Relaxed point defects in Sc2Nb3Si4 (Pnma)

Each is one defect in a periodic cell, named by the atoms that it adds and removes. Nearby atoms may have rearranged, and its site needn't be the most stable one. Unless it was free, the lattice is the bulk crystal's, which may come from another functional.

One Sc vacancy (Nb24Sc15Si32), relaxed in r2SCAN:
71
Lattice="-6.6971 0 6.8941 0 0 13.7883 0 13.1077 27.5765" pbc="T T T"
Si -1.072 0.54 3.272
Si -4.482 0.501 7.116
Si -0.243 3.232 7.652
Nb -2.256 1.635 8.096
Si -1.101 0.523 10.105
Nb -1.073 3.274 10.297
Sc -3.327 1.262 11.541
Si -1.957 3.272 12.857
Nb -4.418 3.271 13.832
Si -4.547 0.542 13.935
Si -0.261 3.282 14.566
Nb -2.248 1.639 15.013
Nb -2.243 4.923 15.005
Nb -5.564 1.644 16.028
Si -3.599 3.288 16.455
Si -1.108 6.043 17.012
Nb -1.069 3.282 17.185
Si -5.3 3.273 18.169
Sc -3.314 1.257 18.44
Sc -3.316 5.286 18.448
Nb -1.096 8.203 18.453
Sc -6.675 1.262 19.472
Sc -6.672 5.287 19.48
Si -1.918 3.253 19.742
Si -2.23 7.067 20.461
Nb -4.417 3.277 20.721
Si -4.459 6.036 20.903
Nb -2.237 4.902 21.883
Sc -0.023 7.816 21.885
Nb -5.593 1.653 22.898
Nb -5.588 4.916 22.911
Sc -3.371 7.812 22.924
Si -1.388 9.837 23.196
Si -3.612 3.283 23.358
Si -1.119 6.032 23.907
Si -5.579 7.066 24.352
Si -3.086 9.818 24.907
Si -5.329 3.218 25.082
Sc -3.332 5.285 25.332
Nb -1.098 8.191 25.341
Nb -1.106 11.468 25.345
Sc -6.665 5.29 26.374
Nb -4.451 8.193 26.365
Si -2.233 7.07 27.352
Nb -2.272 9.831 27.54
Si -4.462 6.036 27.803
Si -4.736 9.828 28.512
Sc -0.026 7.813 28.784
Sc -0.021 11.852 28.785
Nb -5.606 4.91 29.805
Sc -3.369 7.817 29.823
Sc -3.374 11.86 29.809
Si -1.385 9.842 30.097
Nb -5.622 9.83 31.061
Si -5.581 7.06 31.246
Si -3.087 9.842 31.805
Nb -1.1 11.484 32.25
Nb -4.444 8.195 33.253
Nb -4.472 11.454 33.257
Si -6.446 9.824 33.691
Si -2.316 12.552 34.274
Nb -2.277 9.822 34.435
Si -4.746 9.825 35.406
Sc -0.038 11.87 35.651
Sc -3.404 11.838 36.745
Nb -5.62 9.831 37.96
Si -5.587 12.637 38.195
Nb -4.423 11.452 40.144
Si -6.433 9.839 40.586
Si -2.245 12.606 41.148
Si -5.581 12.589 45.033

One Nb vacancy (Nb23Sc16Si32), relaxed in r2SCAN:
71
Lattice="-6.6971 0 6.8941 0 0 13.7883 0 13.1077 27.5765" pbc="T T T"
Si -1.085 0.542 3.189
Sc 0 1.251 5.713
Si -4.427 0.564 7.188
Si -0.254 3.287 7.67
Nb -2.211 1.647 8.08
Si -1.124 0.502 10.108
Nb -1.089 3.268 10.308
Sc -3.298 1.283 11.581
Si -1.936 3.274 12.886
Nb -4.427 3.276 13.829
Si -4.48 0.497 14.024
Si -0.212 3.131 14.643
Nb -2.305 1.632 15.011
Nb -2.24 4.898 15.003
Nb -5.6 1.643 16.026
Si -3.612 3.286 16.47
Si -1.113 6.024 17.013
Nb -1.088 3.27 17.195
Si -5.307 3.281 18.174
Sc -3.31 1.245 18.433
Sc -3.335 5.316 18.441
Nb -1.098 8.188 18.446
Sc -6.656 1.256 19.446
Sc -6.679 5.28 19.5
Si -1.968 3.296 19.739
Si -2.232 7.063 20.468
Nb -4.42 3.248 20.734
Si -4.463 6.012 20.918
Nb -2.243 4.904 21.92
Sc -0.019 7.811 21.886
Nb -5.618 4.854 22.921
Sc -3.365 7.804 22.934
Si -1.379 9.82 23.198
Si -3.658 3.208 23.314
Si -1.115 6.036 23.924
Si -5.584 7.054 24.35
Si -3.086 9.833 24.912
Si -5.317 3.258 25.068
Sc -3.331 5.267 25.326
Nb -1.097 8.195 25.347
Nb -1.094 11.461 25.34
Sc -6.669 5.304 26.381
Nb -4.445 8.195 26.354
Si -2.235 7.06 27.353
Nb -2.276 9.828 27.534
Si -4.447 6.037 27.804
Si -4.737 9.836 28.499
Sc -0.029 7.798 28.781
Sc -0.046 11.802 28.782
Nb -5.599 4.913 29.814
Sc -3.372 7.816 29.822
Sc -3.37 11.833 29.829
Si -1.395 9.816 30.091
Nb -5.616 9.833 31.07
Si -5.579 7.068 31.252
Si -3.088 9.841 31.826
Nb -1.08 11.482 32.214
Nb -4.45 8.186 33.272
Nb -4.482 11.487 33.311
Si -6.443 9.82 33.701
Si -2.236 12.588 34.231
Nb -2.271 9.835 34.433
Si -4.739 9.807 35.41
Sc -0.023 11.839 35.666
Sc -3.35 11.82 36.702
Nb -5.622 9.822 37.954
Si -5.583 12.616 38.054
Nb -4.476 11.494 40.104
Si -6.442 9.836 40.577
Si -2.241 12.59 41.134
Si -5.581 12.588 45.043

One Si vacancy (Nb24Sc16Si31), relaxed in r2SCAN:
71
Lattice="-6.6971 0 6.8941 0 0 13.7883 0 13.1077 27.5765" pbc="T T T"
Si -1.164 0.513 3.203
Sc -0.02 1.268 5.692
Si -4.49 0.488 7.169
Si -0.275 3.278 7.681
Nb -2.26 1.629 8.113
Nb -5.616 1.578 9.218
Si -1.111 0.511 10.108
Nb -1.085 3.278 10.309
Sc -3.263 1.324 11.574
Si -1.944 3.297 12.876
Nb -4.429 3.288 13.836
Si -4.495 0.521 13.967
Si -0.259 3.226 14.606
Nb -2.292 1.644 15
Nb -2.245 4.912 15.011
Nb -5.599 1.645 16.012
Si -3.618 3.283 16.469
Si -1.117 6.031 17.021
Nb -1.095 3.276 17.212
Si -5.322 3.277 18.176
Sc -3.356 1.263 18.449
Sc -3.333 5.294 18.444
Nb -1.092 8.195 18.44
Sc -6.677 1.259 19.482
Sc -6.673 5.29 19.496
Si -1.98 3.275 19.761
Si -2.23 7.065 20.459
Nb -4.446 3.247 20.749
Si -4.468 6.034 20.915
Nb -2.264 4.907 21.906
Sc -0.011 7.818 21.877
Nb -5.611 4.888 22.925
Sc -3.362 7.807 22.929
Si -1.371 9.831 23.186
Si -3.623 3.258 23.359
Si -1.116 6.039 23.913
Si -5.577 7.057 24.349
Si -3.085 9.839 24.89
Si -5.317 3.254 25.082
Sc -3.33 5.284 25.335
Nb -1.088 8.199 25.346
Nb -1.089 11.471 25.331
Sc -6.677 5.287 26.38
Nb -4.44 8.193 26.352
Si -2.228 7.07 27.352
Nb -2.276 9.85 27.51
Si -4.466 6.045 27.802
Si -4.733 9.844 28.479
Sc -0.019 7.795 28.777
Sc -0.037 11.851 28.765
Nb -5.604 4.914 29.812
Sc -3.365 7.827 29.82
Sc -3.383 11.853 29.788
Si -1.376 9.847 30.073
Nb -5.603 9.835 31.056
Si -5.574 7.072 31.245
Si -3.055 9.859 31.804
Nb -1.034 11.503 32.19
Nb -4.434 8.202 33.255
Nb -4.447 11.463 33.25
Si -6.43 9.838 33.69
Si -2.223 12.587 34.219
Nb -2.26 9.84 34.42
Si -4.734 9.838 35.412
Sc -0.015 11.855 35.65
Sc -3.333 11.84 36.702
Nb -5.609 9.781 37.954
Nb -4.469 11.474 40.096
Si -6.432 9.84 40.557
Si -2.249 12.599 41.121
Si -5.57 12.6 45.028
